Relaxed surfaces of Sc6GeTe5 (P-62m)

Miller indices refer to the conventional cell with roughly a = 7.1 Å, c = 6.8 Å. A slab's termination, or an adsorbate's site, needn't be the most stable one. Unless it was free, the lattice is the bulk crystal's, which may come from another functional.

A (10-10) slab (2 Ge, 12 Sc and 10 Te atoms), relaxed in r2SCAN:
24
Lattice="6.7834 0 0 0 7.1667 0 0 0 25.3921" pbc="T T F"
Te 3.392 2.553 7.3
Te 0 7.028 7.336
Sc 1.619 4.72 8.002
Sc 5.165 4.72 8.002
Sc 1.637 1.358 9.418
Sc 5.147 1.358 9.418
Ge 0 3.522 9.709
Te 3.392 6.105 9.71
Sc 1.629 4.662 11.605
Sc 5.155 4.662 11.605
Te 0 7.162 11.585
Te 3.392 2.316 11.659
Te 3.392 5.9 13.733
Sc 1.629 1.079 13.787
Sc 5.155 1.079 13.787
Te 0 3.579 13.807
Te 3.392 2.522 15.682
Ge 0 7.106 15.683
Sc 1.637 4.941 15.974
Sc 5.147 4.941 15.974
Sc 1.619 1.137 17.39
Sc 5.165 1.137 17.39
Te 0 3.444 18.056
Te 3.392 6.136 18.092

A (11-22) slab (5 Ge, 30 Sc and 25 Te atoms), relaxed in r2SCAN with the first 12 atoms held:
60
Lattice="9.8679 0 0 0 12.4131 0 0 0 25.6035" pbc="T T F"
Ge 4.663 0 12.377
Te 4.663 4.138 12.377
Te 4.663 8.275 12.377
Sc 6.786 6.207 12.61
Sc 1.944 0 12.707
Sc 6.583 1.907 12.803
Sc 6.583 10.506 12.803
Sc 1.74 4.299 12.9
Sc 1.74 8.114 12.9
Te 8.791 0 13.139
Te 8.699 4.064 13.227
Te 8.699 8.349 13.227
Te 9.78 4.139 7.357
Te 9.78 8.274 7.357
Ge 9.787 0 7.547
Te 4.104 0 8.014
Sc 7.165 0 8.025
Sc 1.73 1.891 7.958
Sc 1.896 6.207 7.955
Sc 1.73 10.522 7.958
Te 4.039 4.085 8.066
Te 4.039 8.328 8.066
Sc 6.951 4.324 8.179
Sc 6.951 8.089 8.179
Te 7.278 2.099 9.94
Te 7.278 10.315 9.94
Ge 7.318 6.207 9.971
Sc 9.399 0 10.217
Sc 4.529 6.207 10.165
Sc 9.27 4.299 10.32
Sc 9.27 8.114 10.32
Sc 4.358 1.901 10.362
Sc 4.358 10.512 10.362
Te 1.573 6.207 10.733
Te 1.467 2.15 10.786
Te 1.467 10.263 10.786
Te 2.057 2.063 14.804
Ge 2.029 6.207 14.82
Te 2.057 10.35 14.804
Sc 4.18 0 15.121
Sc 3.942 4.281 15.3
Sc 9.169 6.207 15.251
Sc 3.942 8.132 15.3
Sc 9.015 1.946 15.413
Sc 9.015 10.467 15.413
Te 6.148 6.207 15.464
Te 6.093 2.186 15.698
Te 6.093 10.227 15.698
Ge 9.403 0 17.346
Sc 6.675 0 17.401
Te 9.334 4.147 17.51
Sc 1.697 6.207 17.451
Te 9.334 8.266 17.51
Sc 1.545 1.875 17.604
Sc 6.394 4.41 17.585
Sc 6.394 8.003 17.585
Sc 1.545 10.538 17.604
Te 3.712 0 18.133
Te 3.542 4.093 18.237
Te 3.542 8.32 18.237

A (11-21) slab (4 Ge, 24 Sc and 20 Te atoms), relaxed in r2SCAN with the first 21 atoms held:
48
Lattice="9.8679 0 0 2.0606 9.6504 0 0 0 27.3261" pbc="T T F"
Te 5.291 4.28 11.75
Te 7.8 1.083 11.863
Te 2.688 7.402 11.863
Sc 9.646 7.804 11.893
Sc 4.78 1.414 12.14
Sc 2.381 4.379 12.14
Ge 2.061 1.667 12.353
Te 9.326 4.884 12.353
Te 6.724 8.101 12.353
Sc 0.141 0.114 13.539
Sc 7.203 3.374 13.787
Sc 4.804 6.34 13.787
Te 9.954 8.053 14.918
Te 5.291 1.524 15.031
Te 2.595 4.856 15.031
Sc 2.381 1.926 15.061
Sc 9.443 5.186 15.309
Sc 7.044 8.152 15.309
Te 9.326 2.223 15.521
Ge 6.724 5.44 15.521
Te 4.121 8.656 15.521
Sc 9.586 5.547 7.685
Sc 7.427 8.217 7.685
Te 0.594 0.481 8.497
Te 7.776 3.577 8.532
Te 5.121 6.857 8.532
Te 4.68 1.06 9.025
Sc 4.904 3.967 9.018
Te 2.014 4.355 9.025
Sc 7.629 0.599 9.081
Sc 2.179 7.336 9.081
Ge 9.368 7.579 9.276
Sc 7.354 5.949 10.368
Sc 10.006 2.567 10.532
Sc 4.599 9.25 10.532
Sc 4.791 3.876 16.827
Sc 7.353 0.53 16.966
Sc 2.054 7.081 16.966
Te 2.665 2.156 18.128
Sc 7.024 5.682 18.138
Sc 9.67 2.302 18.333
Te 9.964 5.281 18.288
Te 7.245 8.642 18.288
Sc 4.271 8.976 18.333
Ge 11.48 9.287 18.583
Te 6.796 2.821 18.778
Te 4.178 6.057 18.778
Sc 9.617 7.78 19.458

A (21-32) slab (6 Ge, 36 Sc and 30 Te atoms), relaxed in r2SCAN with the first 29 atoms held:
72
Lattice="9.8679 0 0 0.5419 15.8483 0 0 0 26.9181" pbc="T T F"
Sc 2.462 7.354 11.309
Te 5.747 15.67 11.542
Te 1.975 2.387 11.565
Sc 4.885 2.775 11.675
Sc 5.064 10.76 11.751
Te 7.807 2.974 12.185
Te 4.67 5.652 12.231
Sc 7.69 5.92 12.569
Sc 7.87 13.904 12.645
Ge 0.542 6.126 12.828
Te 7.18 8.807 12.759
Sc 9.727 0.962 13.238
Sc 10.089 8.826 13.162
Te 3.144 9.278 13.471
Te 9.782 11.843 13.494
Sc 2.824 12.231 13.604
Sc 2.462 4.367 13.68
Te 5.747 12.429 14.115
Te 2.61 15.107 14.161
Sc 5.63 15.376 14.499
Sc 5.267 7.512 14.575
Te 4.577 2.414 14.689
Ge 8.349 15.581 14.758
Sc 7.487 2.433 15.092
Sc 7.666 10.417 15.167
Te 0.542 2.885 15.401
Te 7.18 5.45 15.424
Sc 0.222 5.838 15.534
Sc 10.269 13.822 15.609
Sc 7.296 4.123 7.882
Te 9.441 2.468 8.287
Te 3.381 15.686 8.272
Sc 2.596 2.692 8.824
Te 2.07 5.626 8.843
Ge 5.272 3.033 8.997
Sc 2.72 10.739 9.157
Sc 4.881 5.708 9.422
Te 7.833 6.305 9.534
Te 4.641 8.752 9.489
Sc 4.956 13.753 9.558
Sc 7.238 1.382 9.931
Sc 7.481 9.159 10.031
Te 7.25 12.064 10.074
Te 0.506 9.355 10.163
Sc 9.94 4.444 10.621
Sc 10.201 12.286 10.743
Te 9.741 15.177 10.773
Ge 3.054 12.569 10.945
Sc 2.76 15.276 11.169
Te 3.144 6.073 15.968
Te 9.81 8.651 16.076
Sc 2.959 9.013 16.432
Sc 2.623 1.075 16.512
Te 2.552 11.935 16.633
Ge 5.766 9.212 16.68
Sc 5.429 11.905 16.899
Sc 5.09 4.116 17.087
Sc 8.083 15.366 17.365
Sc 7.583 7.297 17.515
Te 8.309 12.359 17.486
Te 5.149 14.868 17.452
Sc 0.585 10.542 18.022
Te 7.274 2.361 18.113
Te 1.036 15.548 18.065
Sc 0.392 2.675 18.218
Ge 3.036 2.966 18.529
Te 9.751 5.509 18.588
Sc 2.74 5.663 18.754
Sc 4.882 1.29 19.069
Sc 5.04 8.677 19.101
Te 5.659 5.979 19.382
Te 2.268 8.645 19.388

A (21-31) slab (5 Ge, 30 Sc and 25 Te atoms), relaxed in r2SCAN with the first 25 atoms held:
60
Lattice="9.8679 0 0 -3.1443 13.7918 0 0 0 27.1743" pbc="T T F"
Sc 4.78 3.511 11.413
Ge 2.061 3.806 11.562
Sc 7.586 0.281 11.921
Sc 4.804 8.683 11.884
Te -2.517 13.674 11.984
Te 4.663 0.675 12.301
Sc 7.203 5.797 12.565
Te 0.086 10.61 12.591
Sc 7.044 10.797 12.949
Te 4.121 11.336 13.04
Sc 0.141 2.567 13.073
Te 2.595 7.525 13.436
Sc -0.425 7.91 13.63
Ge 6.724 8.206 13.779
Sc 2.381 4.681 14.138
Sc -0.401 13.083 14.101
Te 5.291 4.282 14.201
Te -0.542 5.075 14.518
Te 7.893 1.218 14.808
Sc 1.998 10.197 14.782
Sc 4.983 1.404 15.166
Te 2.061 1.944 15.257
Sc 4.804 6.967 15.29
Te -2.61 11.924 15.653
Sc 4.238 12.31 15.847
Sc 2.154 13.63 7.798
Te 0.472 1.945 8.076
Sc 4.452 10.851 8.419
Te 4.722 2.54 8.471
Sc 7.529 1.915 8.766
Te -0.12 12.406 8.851
Sc 6.829 13.021 9.274
Ge 4.133 13.192 9.424
Te 2.574 9.183 9.638
Sc 0.105 4.161 9.894
Sc -0.293 9.7 9.999
Te 6.7 10.071 9.974
Sc 2.547 1.4 10.215
Te 5.261 6.209 10.369
Te -0.538 6.886 10.68
Sc 2.419 6.414 10.852
Sc 2.122 11.913 10.871
Te 7.753 3.136 11.314
Ge 1.553 12.616 15.911
Sc 7.386 3.772 16.288
Sc 6.987 9.023 16.268
Te 0.051 8.779 16.549
Te 4.133 9.485 16.736
Te 2.654 5.611 17.046
Sc -0.026 0.724 17.051
Sc -0.194 5.835 17.228
Sc -0.392 11.554 17.312
Te 6.776 6.402 17.52
Te 5.178 2.704 17.909
Sc 2.213 2.887 17.913
Ge -0.436 3.269 18.101
Sc 1.847 13.679 18.31
Te 4.653 13.083 18.74
Te 2.19 0.031 19.052
Sc 7.538 2.02 19.268

A (22-41) slab (6 Ge, 36 Sc and 30 Te atoms), relaxed in r2SCAN with the first 33 atoms held:
72
Lattice="12.4131 0 0 6.2065 14.032 0 0 0 25.0874" pbc="T T F"
Te 4.138 4.728 10.708
Te 8.275 4.728 10.708
Ge 12.413 4.728 10.708
Sc 6.207 10.064 10.689
Te 6.207 1.166 10.915
Te 2.143 1.133 11.038
Te 10.27 1.133 11.038
Sc 10.506 9.993 10.96
Sc 14.32 9.993 10.96
Sc 6.207 13.215 11.521
Sc 10.506 13.143 11.792
Sc 14.32 13.143 11.792
Sc 12.413 2.591 12.421
Te 8.275 11.287 12.441
Ge 12.413 11.287 12.441
Te 16.551 11.287 12.441
Te 6.207 7.724 12.647
Sc 4.299 2.519 12.692
Sc 8.114 2.519 12.692
Te 10.27 7.692 12.771
Te 14.556 7.692 12.771
Sc 12.413 5.741 13.254
Sc 4.299 5.67 13.524
Sc 8.114 5.67 13.524
Te 2.069 3.813 14.173
Ge 6.207 3.813 14.173
Te 10.344 3.813 14.173
Sc 12.413 9.149 14.154
Te 12.413 0.251 14.379
Sc 4.299 9.078 14.425
Sc 8.114 9.078 14.425
Te 4.064 0.218 14.503
Te 8.349 0.218 14.503
Te 12.413 2.145 7.408
Te 4.078 2.131 7.462
Te 8.335 2.131 7.462
Sc 8.058 10.928 7.881
Sc 16.769 10.928 7.881
Sc 6.207 0.277 8.275
Sc 1.954 0.182 8.385
Sc 10.459 0.182 8.385
Te 10.372 12.237 8.86
Te 14.454 12.237 8.86
Ge 6.207 12.387 8.954
Sc 6.207 3.348 9.067
Te 4.066 8.488 9.195
Te 8.347 8.488 9.195
Te 12.413 8.601 9.151
Sc 1.909 3.345 9.264
Sc 10.504 3.345 9.264
Sc 6.207 6.671 10.037
Sc 10.551 6.633 10.163
Sc 14.276 6.633 10.163
Sc 12.413 12.214 14.91
Sc 8.174 12.188 15.149
Sc 16.653 12.188 15.149
Ge 6.207 10.483 15.822
Sc 6.207 1.78 15.871
Te 10.342 10.417 15.95
Te 14.484 10.417 15.95
Sc 1.937 1.687 16.106
Sc 10.477 1.687 16.106
Te 12.413 6.793 16.138
Te 4.054 6.771 16.334
Te 8.359 6.771 16.334
Sc 6.207 4.753 16.641
Sc 10.546 4.742 16.864
Sc 14.28 4.742 16.864
Sc 6.207 8.324 17.188
Ge 12.413 2.943 17.419
Te 4.123 2.895 17.683
Te 8.29 2.895 17.683

A (11-20) slab (3 Ge, 18 Sc and 15 Te atoms), relaxed in r2SCAN with the first 12 atoms held:
36
Lattice="6.7834 0 0 0 12.4131 0 0 0 24.541" pbc="T T F"
Te 3.392 6.207 11.033
Te 3.392 2.143 11.161
Te 3.392 10.27 11.161
Sc 1.629 0 12.126
Sc 5.154 0 12.126
Sc 1.629 4.299 12.407
Sc 5.154 4.299 12.407
Sc 1.629 8.114 12.407
Sc 5.154 8.114 12.407
Te 0 2.069 13.508
Ge 0 6.207 13.508
Te 0 10.344 13.508
Te 3.392 0 7.402
Te 3.392 4.063 7.462
Te 3.392 8.35 7.462
Sc 1.792 6.207 8.682
Sc 4.991 6.207 8.682
Sc 1.729 1.913 8.86
Sc 5.054 1.913 8.86
Sc 1.729 10.5 8.86
Sc 5.054 10.5 8.86
Ge 0 0 9.839
Te 0 4.135 9.853
Te 0 8.278 9.853
Te 3.392 0 14.68
Te 3.392 4.093 14.837
Te 3.392 8.321 14.837
Sc 1.524 6.207 15.685
Sc 5.26 6.207 15.685
Sc 1.544 1.933 15.941
Sc 5.239 1.933 15.941
Sc 1.544 10.48 15.941
Sc 5.239 10.48 15.941
Ge 0 0 16.895
Te 0 4.141 17.182
Te 0 8.273 17.182
